Relaxed surfaces of Al5Ir3Re (Cmmm)

Miller indices refer to the conventional cell with roughly a = 26.4 Å, b = 4.3 Å, c = 4.3 Å. A slab's termination, or an adsorbate's site, needn't be the most stable one. Unless it was free, the lattice is the bulk crystal's, which may come from another functional.

A (100) slab (10 Al, 6 Ir and 2 Re atoms), relaxed in r2SCAN:
18
Lattice="4.3236 0 0 0 4.3248 0 0 0 26.1717" pbc="T T F"
Al 0 0 7.324
Al 2.162 2.162 7.323
Re 0 2.162 8.507
Ir 2.162 0 8.665
Al 0 0 10.095
Al 2.162 2.162 10.095
Ir 2.162 0 11.63
Ir 0 2.162 11.588
Al 0 0 13.086
Al 2.162 2.162 13.086
Ir 2.162 0 14.542
Ir 0 2.162 14.584
Al 0 0 16.076
Al 2.162 2.162 16.077
Ir 2.162 0 17.507
Re 0 2.162 17.664
Al 0 0 18.848
Al 2.162 2.162 18.848

A (100) slab with CO added as an adsorbate (20 Al, 1 C, 12 Ir, 1 O and 4 Re atoms), relaxed in r2SCAN with the first 20 atoms held:
38
Lattice="4.3236 4.3248 0 -4.3236 4.3248 0 0 0 26.1717" pbc="T T F"
Al 0 0 6.074
Al -2.162 2.162 6.073
Al 2.162 2.162 6.073
Al 0 4.325 6.074
Re 0 2.162 7.257
Re 0 6.487 7.257
Ir -2.162 4.325 7.415
Ir 2.162 4.325 7.415
Al 0 0 8.845
Al -2.162 2.162 8.845
Al 2.162 2.162 8.845
Al 0 4.325 8.845
Ir 0 2.162 10.338
Ir 0 6.487 10.338
Ir -2.162 4.325 10.38
Ir 2.162 4.325 10.38
Al 0 0 11.836
Al -2.162 2.162 11.836
Al 2.162 2.162 11.836
Al 0 4.325 11.836
Ir 0 2.156 13.307
Ir -2.165 4.324 13.304
Ir 2.165 4.324 13.304
Ir 0 6.489 13.323
Al 0 4.348 14.845
Al -2.12 6.482 14.812
Al 2.12 6.484 14.812
Al -0.001 0.001 14.863
Re 0 2.194 16.319
Ir -2.156 4.323 16.295
Ir 2.156 4.322 16.293
Re 0.001 6.507 16.435
Al -2.129 6.461 17.587
Al 2.13 6.457 17.587
Al -0.002 4.329 17.745
Al 0 0.05 17.766
C -0.003 2.013 18.344
O -0.006 3.083 19.171

A (100) slab with CO added as an adsorbate (20 Al, 1 C, 12 Ir, 1 O and 4 Re atoms), relaxed in r2SCAN with the first 20 atoms held:
38
Lattice="4.3236 4.3248 0 -4.3236 4.3248 0 0 0 26.1717" pbc="T T F"
Al 0 0 6.074
Al -2.162 2.162 6.073
Al 2.162 2.162 6.073
Al 0 4.325 6.074
Re 0 2.162 7.257
Re 0 6.487 7.257
Ir -2.162 4.325 7.415
Ir 2.162 4.325 7.415
Al 0 0 8.845
Al -2.162 2.162 8.845
Al 2.162 2.162 8.845
Al 0 4.325 8.845
Ir 0 2.162 10.338
Ir 0 6.487 10.338
Ir -2.162 4.325 10.38
Ir 2.162 4.325 10.38
Al 0 0 11.836
Al -2.162 2.162 11.836
Al 2.162 2.162 11.836
Al 0 4.325 11.836
Ir -0.001 2.161 13.284
Ir -2.162 4.324 13.308
Ir 2.166 4.328 13.287
Ir -0.001 6.486 13.325
Al 0.002 4.355 14.837
Al -2.132 6.489 14.837
Al 2.102 6.509 14.855
Al 0.023 8.59 14.855
Re -0.032 2.13 16.221
Ir 2.171 4.334 16.234
Ir -2.132 4.354 16.341
Re -0.024 6.462 16.516
Al 2.064 2.283 17.719
Al 0.121 4.226 17.719
Al 4.292 4.328 17.72
Al 2.166 6.454 17.721
C -0.205 1.957 18.287
O 0.711 2.873 18.995

A (100) slab with CO added as an adsorbate (20 Al, 1 C, 12 Ir, 1 O and 4 Re atoms), relaxed in r2SCAN with the first 20 atoms held:
38
Lattice="4.3236 4.3248 0 -4.3236 4.3248 0 0 0 26.1717" pbc="T T F"
Al 0 0 6.074
Al -2.162 2.162 6.073
Al 2.162 2.162 6.073
Al 0 4.325 6.074
Re 0 2.162 7.257
Re 0 6.487 7.257
Ir -2.162 4.325 7.415
Ir 2.162 4.325 7.415
Al 0 0 8.845
Al -2.162 2.162 8.845
Al 2.162 2.162 8.845
Al 0 4.325 8.845
Ir 0 2.162 10.338
Ir 0 6.487 10.338
Ir -2.162 4.325 10.38
Ir 2.162 4.325 10.38
Al 0 0 11.836
Al -2.162 2.162 11.836
Al 2.162 2.162 11.836
Al 0 4.325 11.836
Ir 0 2.156 13.33
Ir -2.165 4.328 13.3
Ir 2.164 4.322 13.306
Ir -0.003 6.489 13.319
Al -2.151 2.157 14.816
Al 2.144 2.174 14.841
Al 0.015 4.301 14.825
Al -0.003 0.021 14.851
Ir -2.152 4.323 16.254
Ir 2.186 4.339 16.303
Re -0.01 6.49 16.327
Re 0.024 2.151 16.521
Al 0.003 4.394 17.558
Al 2.095 6.496 17.563
Al -2.04 6.589 17.731
Al -0.06 8.486 17.76
C 0.43 1.55 18.468
O 1.346 2.038 19.285

A (100) slab with CO added as an adsorbate (20 Al, 1 C, 12 Ir, 1 O and 4 Re atoms), relaxed in r2SCAN with the first 20 atoms held:
38
Lattice="4.3236 4.3248 0 -4.3236 4.3248 0 0 0 26.1717" pbc="T T F"
Al 0 0 6.074
Al -2.162 2.162 6.073
Al 2.162 2.162 6.073
Al 0 4.325 6.074
Re 0 2.162 7.257
Re 0 6.487 7.257
Ir -2.162 4.325 7.415
Ir 2.162 4.325 7.415
Al 0 0 8.845
Al -2.162 2.162 8.845
Al 2.162 2.162 8.845
Al 0 4.325 8.845
Ir 0 2.162 10.338
Ir 0 6.487 10.338
Ir -2.162 4.325 10.38
Ir 2.162 4.325 10.38
Al 0 0 11.836
Al -2.162 2.162 11.836
Al 2.162 2.162 11.836
Al 0 4.325 11.836
Ir -0.001 2.162 13.321
Ir -2.162 4.325 13.299
Ir 2.162 4.324 13.299
Ir 0.001 6.487 13.321
Al 0 0 14.826
Al -2.162 2.162 14.834
Al 2.162 2.162 14.831
Al 0 4.325 14.826
Ir 2.162 4.3 16.268
Ir -2.162 4.35 16.268
Re -0.001 2.162 16.383
Re 0.002 6.487 16.383
Al 0 0 17.587
Al -2.162 2.162 17.58
Al 0 4.325 17.587
Al 2.162 2.163 17.675
C -2.161 6.484 19.686
O -2.16 6.481 20.83
